Relaxed structures: Pnma SrH2(011) on Pnma LaAsTe(101)

2 cells of SrH2(011) on 2 of LaAsTe(101), with [01-1] along [010]; the film is strained by +3.1% and +1.6% in the plane and −1.0% along its normal. The learned potential PET-MAD placed the film on the substrate, for up to three pairs of terminations. DFT then relaxed up to 6 Å on each side of the interface, with the rest of the substrate held and the rest of the film rigid, and the same atoms of each slab alone.

The interface (32 As, 96 H, 32 La, 48 Sr and 32 Te atoms), relaxed in r2SCAN+rVV10:
240
Lattice="8.3667 0 0 0 13.0274 0 0 0 60.48" pbc="T T F"
Te 3.124 1.297 7.65
Te 7.308 1.297 7.65
La 1.031 3.659 8.175
La 5.215 3.659 8.175
Te 1.055 6.737 8.889
Te 5.239 6.737 8.889
As 3.126 10.321 9.711
As 7.309 10.321 9.711
La 1.04 12.833 9.75
La 5.223 12.833 9.75
As 3.119 4.44 10.277
As 7.302 4.44 10.277
As 1.038 2.943 10.96
As 5.221 2.943 10.96
La 3.142 7.63 11.188
La 7.326 7.63 11.188
As 1.037 10.194 11.239
As 5.221 10.194 11.239
Te 3.135 0.506 12.116
Te 7.319 0.506 12.116
La 3.138 3.692 13.25
La 7.321 3.692 13.25
Te 1.046 6.168 13.307
Te 5.229 6.168 13.307
Te 3.138 9.535 14.041
Te 7.321 9.535 14.041
La 1.046 12.012 14.098
La 5.229 12.012 14.098
Te 1.046 2.138 15.2
Te 5.229 2.138 15.2
As 3.138 5.563 16.017
As 7.321 5.563 16.017
La 1.046 8.066 16.056
La 5.229 8.066 16.056
As 3.138 12.712 16.502
As 7.321 12.712 16.502
As 1.046 11.23 17.127
As 5.229 11.23 17.127
La 3.138 2.849 17.573
La 7.321 2.849 17.573
As 1.046 5.352 17.612
As 5.229 5.352 17.612
Te 3.138 8.777 18.428
Te 7.321 8.777 18.428
La 3.138 11.931 19.531
La 7.321 11.931 19.531
Te 1.046 1.379 19.588
Te 5.229 1.379 19.588
Te 3.138 4.747 20.322
Te 7.321 4.747 20.322
La 1.046 7.223 20.379
La 5.229 7.223 20.379
Te 1.046 10.376 21.481
Te 5.229 10.376 21.481
As 3.138 0.774 22.298
As 7.321 0.774 22.298
La 1.046 3.278 22.337
La 5.229 3.278 22.337
As 3.138 7.924 22.783
As 7.321 7.924 22.783
As 1.046 6.442 23.408
As 5.229 6.442 23.408
As 1.046 0.564 23.893
As 5.229 0.564 23.893
La 3.138 11.088 23.854
La 7.321 11.088 23.854
Te 3.138 3.989 24.709
Te 7.321 3.989 24.709
La 3.138 7.142 25.812
La 7.321 7.142 25.812
Te 1.046 9.618 25.869
Te 5.229 9.618 25.869
Te 3.138 12.986 26.603
Te 7.321 12.986 26.603
La 1.046 2.435 26.66
La 5.229 2.435 26.66
Te 1.051 5.594 27.726
Te 5.221 5.593 27.724
As 3.137 8.977 28.593
As 7.319 8.983 28.594
La 1.043 11.543 28.714
La 5.23 11.554 28.73
As 3.133 3.146 29.024
As 7.308 3.144 29
As 1.029 1.649 29.679
As 5.197 1.667 29.674
La 3.138 6.285 30.045
La 7.316 6.283 30.02
As 1.049 8.793 30.188
As 5.222 8.804 30.189
Te 3.118 12.358 31.023
Te 7.333 12.287 31.083
La 7.293 2.332 31.934
La 3.1 2.43 31.973
Te 0.998 4.889 32.153
Te 5.288 4.983 32.301
H 1.101 1.534 33.186
H 5.021 1.529 33.162
H 3.082 3.313 34.248
H 5.528 11.183 34.151
H 7.257 2.092 34.304
H 1.304 7.3 34.308
H 7.313 8.624 34.345
H 3.146 9.824 34.34
Sr 3.482 12.255 34.348
Sr 7.351 12.542 34.466
Sr 3.116 5.93 34.634
Sr 7.582 6.24 34.595
H 1.196 11.837 35.263
Sr 5.138 2.664 35.41
Sr 0.96 2.768 35.412
H 5.317 6.721 35.45
Sr 5.238 9.23 35.398
Sr 1.056 9.302 35.392
H 5.363 0.284 35.58
H 1.123 5.126 35.648
H 2.793 1.258 36.318
H 6.927 4.22 36.331
H 7.069 10.77 36.474
H 2.817 7.736 36.561
H 7.963 0.928 36.806
H 3.736 4.532 36.83
H 7.92 7.403 36.931
H 3.755 11.072 36.86
H 5.383 2.028 37.715
H 1.198 3.398 37.733
H 5.415 8.562 37.72
H 1.23 9.964 37.7
Sr 5.628 6.092 37.844
Sr 1.463 12.411 37.771
Sr 1.448 5.895 37.913
Sr 5.64 12.578 37.858
Sr 3.265 2.635 38.746
Sr 7.446 2.801 38.747
Sr 3.284 9.156 38.735
Sr 7.48 9.343 38.734
H 3.507 0.173 38.884
H 7.686 5.259 38.9
H 3.534 6.665 38.926
H 7.734 11.827 38.896
H 0.946 1.285 39.73
H 5.138 4.173 39.729
H 0.946 7.799 39.73
H 5.138 10.686 39.729
H 6.132 0.899 40.216
H 1.946 4.529 40.219
H 6.132 7.413 40.216
H 1.946 11.042 40.219
H 3.559 2.026 41.053
H 7.737 3.421 41.052
H 3.559 8.54 41.053
H 7.737 9.935 41.052
Sr 8.003 5.905 41.211
Sr 3.825 6.056 41.212
Sr 8.003 12.419 41.211
Sr 3.825 12.57 41.212
Sr 1.445 2.648 42.09
Sr 5.632 2.798 42.093
Sr 1.445 9.161 42.09
Sr 5.632 9.312 42.093
H 1.709 0.163 42.251
H 5.899 5.278 42.252
H 1.709 6.677 42.251
H 5.899 11.792 42.252
H 7.5 1.285 43.088
H 3.326 4.173 43.087
H 7.5 7.799 43.088
H 3.326 10.686 43.087
H 4.319 0.899 43.574
H 0.133 4.529 43.576
H 4.319 7.413 43.574
H 0.133 11.042 43.576
H 1.747 2.026 44.41
H 5.925 3.421 44.41
H 1.747 8.54 44.41
H 5.925 9.935 44.41
Sr 6.191 5.905 44.568
Sr 2.013 6.056 44.569
Sr 6.191 12.419 44.568
Sr 2.013 12.57 44.569
Sr 7.999 2.648 45.447
Sr 7.999 9.161 45.447
Sr 3.82 2.798 45.45
Sr 3.82 9.312 45.45
H 8.263 0.163 45.609
H 4.087 5.278 45.609
H 8.263 6.677 45.609
H 4.087 11.792 45.609
H 5.688 1.285 46.445
H 1.514 4.173 46.444
H 5.688 7.799 46.445
H 1.514 10.686 46.444
H 2.507 0.899 46.931
H 6.688 4.529 46.934
H 2.507 7.413 46.931
H 6.688 11.042 46.934
H 8.302 2.026 47.768
H 4.113 3.421 47.767
H 8.302 8.54 47.768
H 4.113 9.935 47.767
Sr 4.379 5.905 47.925
Sr 0.201 6.056 47.927
Sr 4.379 12.419 47.925
Sr 0.201 12.57 47.927
Sr 6.184 2.59 48.825
Sr 2.002 2.858 48.829
Sr 6.184 9.103 48.825
Sr 2.002 9.372 48.829
H 6.44 0.111 48.975
H 2.256 5.337 48.983
H 6.44 6.624 48.975
H 2.256 11.851 48.983
H 3.863 1.344 49.795
H 8.049 4.102 49.795
H 3.863 7.858 49.795
H 8.049 10.616 49.795
H 0.709 1.069 50.2
H 4.892 4.374 50.198
H 0.709 7.582 50.2
H 4.892 10.888 50.198
H 6.498 1.791 51.179
H 2.314 3.652 51.184
H 6.498 8.305 51.179
H 2.314 10.165 51.184
Sr 6.569 5.868 51.321
Sr 2.385 6.092 51.327
Sr 6.569 12.381 51.321
Sr 2.385 12.606 51.327
Sr 4.35 2.555 52.102
Sr 0.163 2.891 52.104
Sr 4.35 9.068 52.102
Sr 0.163 9.405 52.104
H 4.526 0.126 52.344
H 0.339 5.321 52.346
H 4.526 6.64 52.344
H 0.339 11.835 52.346
H 2.122 1.619 52.829
H 6.3 3.834 52.825
H 2.122 8.133 52.829
H 6.3 10.347 52.825

The strained slab of Pnma SrH2(011) alone (96 H and 48 Sr atoms), relaxed in r2SCAN+rVV10:
144
Lattice="8.3667 0 0 0 13.0274 0 0 0 32" pbc="T T F"
H 1.342 0.579 6.527
H 5.525 4.852 6.524
H 1.341 7.092 6.524
H 5.524 11.365 6.524
H 7.3 2.063 6.965
H 3.116 3.366 6.967
H 7.302 8.578 6.965
H 3.118 9.88 6.965
Sr 3.297 5.806 7.254
Sr 7.48 6.138 7.254
Sr 3.296 12.32 7.254
Sr 7.479 12.651 7.253
Sr 1.073 2.598 8.02
Sr 5.259 2.833 8.018
Sr 1.077 9.11 8.019
Sr 5.259 9.347 8.018
H 5.313 0.388 8.146
H 1.131 5.043 8.147
H 5.314 6.901 8.146
H 1.129 11.556 8.145
H 2.748 1.109 9.145
H 6.935 4.319 9.142
H 2.749 7.622 9.144
H 6.93 10.836 9.144
H 7.949 0.851 9.519
H 3.767 4.579 9.519
H 7.949 7.364 9.519
H 3.765 11.093 9.519
H 5.391 2.072 10.343
H 1.208 3.358 10.343
H 5.391 8.585 10.344
H 1.207 9.871 10.342
Sr 1.43 5.831 10.524
Sr 5.614 6.111 10.524
Sr 1.43 12.345 10.524
Sr 5.614 12.625 10.525
Sr 3.263 2.61 11.401
Sr 7.447 2.82 11.4
Sr 3.262 9.123 11.401
Sr 7.446 9.334 11.4
H 3.494 0.149 11.581
H 7.68 5.279 11.579
H 3.494 6.663 11.581
H 7.68 11.793 11.579
H 0.9 1.275 12.398
H 5.092 4.162 12.397
H 0.9 7.788 12.398
H 5.092 10.676 12.397
H 6.086 0.889 12.884
H 1.899 4.518 12.886
H 6.086 7.402 12.884
H 1.899 11.032 12.886
H 3.513 2.016 13.72
H 7.691 3.41 13.72
H 3.513 8.53 13.72
H 7.691 9.924 13.72
Sr 7.957 5.895 13.878
Sr 3.779 6.045 13.88
Sr 7.957 12.409 13.878
Sr 3.779 12.559 13.88
Sr 1.398 2.637 14.758
Sr 5.586 2.788 14.761
Sr 1.398 9.151 14.758
Sr 5.586 9.301 14.761
H 1.663 0.153 14.919
H 5.853 5.268 14.92
H 1.663 6.666 14.919
H 5.853 11.782 14.92
H 7.454 1.275 15.755
H 3.28 4.162 15.754
H 7.454 7.788 15.755
H 3.28 10.676 15.754
H 4.273 0.889 16.241
H 0.087 4.518 16.244
H 4.273 7.402 16.241
H 0.087 11.032 16.244
H 1.701 2.016 17.078
H 5.879 3.41 17.077
H 1.701 8.53 17.078
H 5.879 9.924 17.077
Sr 6.145 5.895 17.235
Sr 1.966 6.045 17.237
Sr 6.145 12.409 17.235
Sr 1.966 12.559 17.237
Sr 7.953 2.637 18.115
Sr 3.774 2.788 18.118
Sr 7.953 9.151 18.115
Sr 3.774 9.301 18.118
H 8.217 0.153 18.276
H 4.04 5.268 18.277
H 8.217 6.666 18.276
H 4.04 11.782 18.277
H 5.642 1.275 19.113
H 1.468 4.162 19.112
H 5.642 7.788 19.113
H 1.468 10.676 19.112
H 2.461 0.889 19.599
H 6.642 4.518 19.601
H 2.461 7.402 19.599
H 6.642 11.032 19.601
H 8.256 2.016 20.435
H 4.067 3.41 20.435
H 8.256 8.53 20.435
H 4.067 9.924 20.435
Sr 4.333 5.895 20.593
Sr 0.154 6.045 20.594
Sr 4.333 12.409 20.593
Sr 0.154 12.559 20.594
Sr 6.138 2.579 21.493
Sr 1.956 2.848 21.497
Sr 6.138 9.093 21.493
Sr 1.956 9.362 21.497
H 6.394 0.1 21.642
H 6.394 6.614 21.642
H 2.21 5.327 21.65
H 2.21 11.84 21.65
H 3.817 1.334 22.463
H 8.003 4.092 22.462
H 3.817 7.847 22.463
H 8.003 10.605 22.462
H 0.663 1.058 22.868
H 4.846 4.364 22.866
H 0.663 7.572 22.868
H 4.846 10.877 22.866
H 6.452 1.781 23.847
H 6.452 8.295 23.847
H 2.268 3.641 23.851
H 2.268 10.155 23.851
Sr 6.523 5.857 23.988
Sr 2.339 6.081 23.995
Sr 6.523 12.371 23.988
Sr 2.339 12.595 23.995
Sr 4.304 2.544 24.77
Sr 0.117 2.88 24.772
Sr 4.304 9.058 24.77
Sr 0.117 9.394 24.772
H 4.479 0.116 25.012
H 0.292 5.31 25.014
H 4.479 6.63 25.012
H 0.292 11.824 25.014
H 2.075 1.609 25.497
H 6.254 3.823 25.493
H 2.075 8.122 25.497
H 6.254 10.337 25.493
